Relaxed structures: Fm-3m CaF2(110) on R3c BiFeO3(11-20)

2 cells of CaF2(110) on 1 of BiFeO3(11-20), with [001] along [1-10-1]; the film is strained by +3.2% and +2.4% in the plane and −2.5% along its normal. The learned potential PET-MAD placed the film on the substrate, for up to three pairs of terminations. DFT then relaxed up to 6 Å on each side of the interface, with the rest of the substrate held and the rest of the film rigid, and the same atoms of each slab alone.

The strained slab of Fm-3m CaF2(110) alone (20 Ca and 40 F atoms), relaxed in r2SCAN+rVV10:
60
Lattice="5.5861 0 0 0.056 7.88 0 0 0 30.24" pbc="T T F"
F 1.005 0.322 6.707
F 4.001 0.328 6.707
F 1.033 4.262 6.707
F 4.029 4.268 6.707
Ca 5.31 2.295 6.871
Ca 5.338 6.235 6.871
Ca 2.503 0.325 8.489
Ca 2.531 4.265 8.489
F 1.146 2.296 8.598
F 3.888 2.294 8.598
F 1.174 6.236 8.598
F 3.916 6.234 8.598
F 1.09 0.324 10.437
F 3.916 0.328 10.437
F 1.118 4.264 10.437
F 3.944 4.268 10.437
Ca 5.31 2.296 10.473
Ca 5.338 6.236 10.473
Ca 2.503 0.327 12.315
F 1.138 2.297 12.315
F 3.895 2.296 12.314
Ca 2.531 4.267 12.315
F 1.166 6.237 12.315
F 3.923 6.236 12.314
F 1.088 0.326 14.184
F 3.917 0.327 14.185
Ca 5.31 2.297 14.185
F 1.116 4.266 14.184
F 3.945 4.267 14.185
Ca 5.338 6.237 14.185
Ca 2.503 0.327 16.055
F 1.138 2.297 16.055
F 3.895 2.296 16.055
Ca 2.531 4.267 16.055
F 1.166 6.237 16.055
F 3.923 6.236 16.055
F 1.088 0.326 17.925
F 3.917 0.327 17.925
Ca 5.31 2.297 17.925
F 1.116 4.266 17.925
F 3.945 4.267 17.925
Ca 5.338 6.237 17.925
Ca 2.503 0.327 19.765
F 1.139 2.296 19.806
F 3.899 2.293 19.806
Ca 2.531 4.267 19.765
F 1.167 6.236 19.806
F 3.927 6.234 19.806
F 1.077 0.324 21.642
F 3.923 0.325 21.641
F 1.105 4.264 21.642
F 3.951 4.265 21.641
Ca 5.309 2.294 21.755
Ca 5.337 6.234 21.755
Ca 2.502 0.323 23.364
Ca 2.53 4.263 23.364
F 3.808 2.291 23.547
F 3.836 6.231 23.547
F 1.226 2.296 23.551
F 1.254 6.236 23.551

The interface (14 Bi, 20 Ca, 40 F, 14 Fe and 42 O atoms), relaxed in r2SCAN+rVV10:
130
Lattice="5.5861 0 0 0.056 7.88 0 0 0 51.2" pbc="T T F"
O 4.912 6.392 6.668
O 4.063 2.025 6.838
O 0.681 3.94 7.312
Bi 3.659 0.005 7.552
Bi 2.898 3.822 7.784
Fe 0.043 2.312 7.98
Fe 0.363 5.732 7.984
O 0.051 0.487 8.323
O 2.006 5.811 8.915
O 1.801 2.571 9.199
O 4.423 2.894 9.315
O 4.821 5.988 9.528
O 3.378 0.286 10.21
Fe 3.048 6.154 10.542
Fe 3.067 2.179 10.608
Bi 5.575 0.065 10.65
Bi 5.564 4.093 10.784
O 3.353 4.306 11.11
O 4.871 2.115 11.792
O 1.758 6.572 11.909
O 4.549 6.59 12.136
O 2.11 2.106 12.282
O 0.609 4.245 13.023
Bi 2.832 0.027 13.407
Fe 0.333 2.194 13.407
Bi 2.86 3.967 13.407
Fe 0.361 6.134 13.407
O 0.581 0.304 13.791
O 2.138 6.046 14.531
O 4.521 2.65 14.678
O 1.728 2.65 14.915
O 4.931 6.046 15.061
O 3.374 0.304 15.802
Bi 0.039 0.027 16.186
Fe 3.126 2.194 16.186
Bi 0.067 3.967 16.186
Fe 3.154 6.134 16.186
O 3.402 4.245 16.57
O 4.903 2.106 17.31
O 1.756 6.59 17.457
O 4.549 6.59 17.694
O 2.11 2.106 17.84
O 0.609 4.245 18.581
Bi 2.832 0.027 18.965
Fe 0.333 2.194 18.965
Bi 2.86 3.967 18.965
Fe 0.361 6.134 18.965
O 0.581 0.304 19.349
O 2.138 6.046 20.089
O 4.538 2.672 20.228
O 1.756 2.633 20.496
O 4.904 5.993 20.59
O 3.408 0.319 21.279
Bi 0.014 0.094 21.614
Bi 0.039 4.009 21.722
Fe 3.097 2.225 21.831
Fe 3.142 6.102 21.798
O 3.458 4.215 22.181
O 4.951 1.981 22.748
O 4.571 6.766 23.118
O 1.936 6.424 23.308
O 2.162 1.917 23.513
O 0.129 4.208 24.155
Fe 0.397 2.015 24.346
Fe 0.276 6.228 24.382
Bi 2.935 0.061 24.674
O 0.74 0.173 24.972
Bi 3.623 4.073 24.997
O 4.565 2.239 25.566
O 4.42 6 25.635
F 3.357 4.034 27.363
F 3.383 0.185 27.559
Ca 4.862 2.07 27.81
F 0.455 4.118 27.755
Ca 4.894 6.15 27.832
F 0.491 0.155 27.856
Ca 2.037 0.166 29.504
F 3.433 2.166 29.541
Ca 2.018 4.096 29.476
F 3.45 6.027 29.524
F 0.716 2.146 29.608
F 0.746 6.064 29.626
F 0.618 0.164 31.425
F 3.455 0.157 31.39
Ca 4.847 2.139 31.438
F 0.637 4.096 31.425
F 3.46 4.106 31.403
Ca 4.873 6.062 31.441
Ca 2.037 0.161 33.286
F 0.672 2.131 33.286
F 3.429 2.13 33.285
Ca 2.065 4.101 33.286
F 0.7 6.071 33.286
F 3.457 6.07 33.285
F 0.622 0.16 35.155
F 3.451 0.161 35.156
Ca 4.844 2.131 35.156
F 0.65 4.1 35.155
F 3.479 4.101 35.156
Ca 4.872 6.071 35.156
Ca 2.037 0.161 37.026
F 0.672 2.131 37.026
F 3.429 2.13 37.026
Ca 2.065 4.101 37.026
F 0.7 6.071 37.026
F 3.457 6.07 37.026
F 0.622 0.16 38.896
F 3.451 0.161 38.896
Ca 4.844 2.131 38.896
F 0.65 4.1 38.896
F 3.479 4.101 38.896
Ca 4.872 6.071 38.896
Ca 2.037 0.161 40.736
Ca 2.065 4.101 40.736
F 0.672 2.131 40.777
F 3.433 2.127 40.777
F 0.701 6.071 40.777
F 3.461 6.067 40.777
F 0.611 0.158 42.613
F 3.457 0.159 42.612
F 0.639 4.098 42.613
F 3.485 4.099 42.612
Ca 4.843 2.128 42.726
Ca 4.871 6.068 42.726
Ca 2.036 0.157 44.335
Ca 2.064 4.097 44.335
F 0.76 2.13 44.522
F 3.342 2.125 44.518
F 0.788 6.07 44.522
F 3.37 6.065 44.518

The interface (14 Bi, 20 Ca, 40 F, 14 Fe and 42 O atoms), relaxed in r2SCAN+rVV10:
130
Lattice="5.5861 0 0 0.056 7.88 0 0 0 51.2" pbc="T T F"
O 1.236 6.651 6.538
O 1.953 2.045 6.893
Bi 2.511 0.028 7.537
O 0.556 4.12 7.54
Bi 2.807 3.88 7.791
Fe 0.474 5.918 8.029
Fe 0.45 2.299 8.153
O 0.591 0.458 8.464
O 2.131 5.901 9.037
O 4.46 2.699 9.133
O 1.821 2.822 9.46
O 4.902 6.094 9.474
O 3.373 0.312 10.298
Fe 3.128 6.19 10.621
Bi 0.006 0.077 10.68
Fe 3.163 2.195 10.66
Bi 5.613 4.102 10.76
O 3.432 4.306 11.078
O 4.884 2.174 11.782
O 1.757 6.551 11.944
O 4.549 6.59 12.144
O 2.11 2.106 12.291
O 0.609 4.245 13.031
Bi 2.832 0.027 13.415
Fe 0.333 2.194 13.415
Bi 2.86 3.967 13.415
Fe 0.361 6.134 13.415
O 0.581 0.304 13.799
O 2.138 6.046 14.539
O 4.521 2.65 14.686
O 1.728 2.65 14.923
O 4.931 6.046 15.07
O 3.374 0.304 15.81
Bi 0.039 0.027 16.194
Fe 3.126 2.194 16.194
Bi 0.067 3.967 16.194
Fe 3.154 6.134 16.194
O 3.402 4.245 16.578
O 4.903 2.106 17.319
O 1.756 6.59 17.465
O 4.549 6.59 17.702
O 2.11 2.106 17.849
O 0.609 4.245 18.589
Bi 2.832 0.027 18.973
Fe 0.333 2.194 18.973
Bi 2.86 3.967 18.973
Fe 0.361 6.134 18.973
O 0.581 0.304 19.357
O 2.138 6.046 20.098
O 4.532 2.662 20.254
O 1.716 2.667 20.472
O 4.92 6.019 20.621
O 3.381 0.306 21.289
Bi 5.533 0.082 21.687
Bi 5.53 4.022 21.687
Fe 3.05 2.222 21.811
Fe 3.094 6.125 21.824
O 3.355 4.236 22.118
O 4.787 2.107 22.889
O 1.739 6.621 23.073
O 4.476 6.574 23.246
O 1.984 1.74 23.276
Fe 0.434 2.147 24.286
O 0.614 4.168 24.304
Fe 0.357 6.176 24.283
Bi 2.5 0.189 24.933
O 0.358 0.281 24.896
Bi 2.587 4.159 25.28
O 1.68 6.057 25.773
O 1.706 2.303 25.85
F 2.477 4.24 27.59
F 2.217 0.195 27.757
F 5.315 4.147 27.842
F 5.106 0.201 27.87
Ca 0.825 2.086 27.924
Ca 0.888 6.183 27.924
Ca 3.634 0.214 29.62
F 2.26 2.239 29.646
Ca 3.726 4.163 29.613
F 4.982 2.18 29.726
F 2.297 6.095 29.68
F 5.026 6.125 29.719
F 2.225 0.227 31.516
F 5.059 0.219 31.546
F 2.281 4.155 31.533
F 5.106 4.163 31.544
Ca 0.864 2.198 31.559
Ca 0.891 6.126 31.562
Ca 3.643 0.222 33.409
F 2.278 2.192 33.409
F 5.035 2.191 33.409
Ca 3.671 4.162 33.409
F 2.306 6.132 33.409
F 5.063 6.131 33.409
F 2.228 0.221 35.279
F 5.057 0.222 35.28
Ca 0.864 2.192 35.28
F 2.256 4.161 35.279
F 5.085 4.162 35.28
Ca 0.892 6.132 35.28
Ca 3.643 0.222 37.15
F 2.278 2.192 37.15
F 5.035 2.191 37.149
Ca 3.671 4.162 37.15
F 2.306 6.132 37.15
F 5.063 6.131 37.149
F 2.228 0.221 39.02
F 5.057 0.222 39.02
Ca 0.864 2.192 39.02
F 2.256 4.161 39.02
F 5.085 4.162 39.02
Ca 0.892 6.132 39.02
Ca 3.643 0.222 40.859
F 2.278 2.192 40.901
F 5.039 2.189 40.901
Ca 3.671 4.162 40.859
F 2.306 6.132 40.901
F 5.067 6.129 40.901
F 2.217 0.219 42.737
F 5.063 0.22 42.736
F 2.244 4.159 42.737
F 5.091 4.16 42.736
Ca 0.863 2.189 42.85
Ca 0.891 6.129 42.85
Ca 3.641 0.218 44.458
Ca 3.669 4.158 44.458
F 2.365 2.191 44.645
F 4.948 2.186 44.641
F 2.393 6.131 44.645
F 4.976 6.126 44.641
